ZnHgIn8Sb8Se2 (Cm)

ZnHgIn8Sb8Se2 was derived from HgGa4Sb4Se (R3m; itself a constructed crystal) by replacing Ga by In, then replacing 50% of the Hg by Zn in an ordered pattern.

Method
We optimised the atoms and lattice with plane-wave PBEsol in VASP, keeping the symmetry. We then ran the hybrid HSE06 (VASP) on the result. For comparison we relaxed it with the machine-learned potential PET-OMat-S+D3(BJ).

Computing times, on virtual CPUs of a shared AMD EPYC server
Method | k-points | One run
PBEsol (VASP) | 4×3×4 | 3.5 min on 8 CPUs
r2SCAN (VASP) | 4×3×4 | 15 min on 16 CPUs
HSE06 (VASP) | 2×2×2 | 11 min on 16 CPUs
PET-OMat-S+D3(BJ) | n/a | under 1 s on 1 CPU
One run is the wall time to compute the 20-atom cell from scratch, at fixed geometry with those k-points, plus any analysis of its bands, orbitals and charges, which differs between methods.

Spin-orbit coupling is left out of the properties listed below, though the crystal holds Hg and Sb.

Structure
The crystal is monoclinic (Cm). Its primitive cell in extended XYZ format, in Å:
20
Lattice="-2.2952 -3.9754 0 6.7916 -3.9211 -0.0259 -0.0362 2.6712 18.3524" pbc="T T T"
In 2.246 -1.297 7.292
In 4.485 -5.24 7.328
In 4.499 -2.598 14.901
In -0.088 -2.599 14.848
In 4.585 -2.647 3.521
In -0.087 -2.6 3.515
In -0.026 0.015 11.082
In 2.207 -3.925 11.139
Se 4.597 -2.654 17.524
Se -0.196 -2.537 17.462
Sb 2.254 -1.301 10.125
Sb 4.478 -5.235 10.137
Sb 4.533 -2.617 6.343
Sb -0.041 -2.627 6.344
Sb -0.044 0.025 13.89
Sb 2.211 -3.927 13.968
Sb 0.015 -0.009 2.441
Sb 2.243 -3.945 2.712
Zn -2.309 -1.317 18.162
Hg 2.206 -3.924 -0.008

Stability
At 0 K, PET-OMat-S+D3(BJ) finds a vibration that is very soft or unstable. Its PBEsol energy of mixing from HgIn4Sb4Se and ZnIn4Sb4Se in the R3m structure is −3 meV/atom.

Properties
Property | PBEsol | HSE06 | PET-OMat-S+D3(BJ)
Band gap (eV) | 0.00 | 0.24 | n/a
Formation energy (eV/atom) | −0.110 | n/a | −0.082
Volume per atom (Å³) | 33.03 | n/a | 33.42

It has no band gap in PBEsol.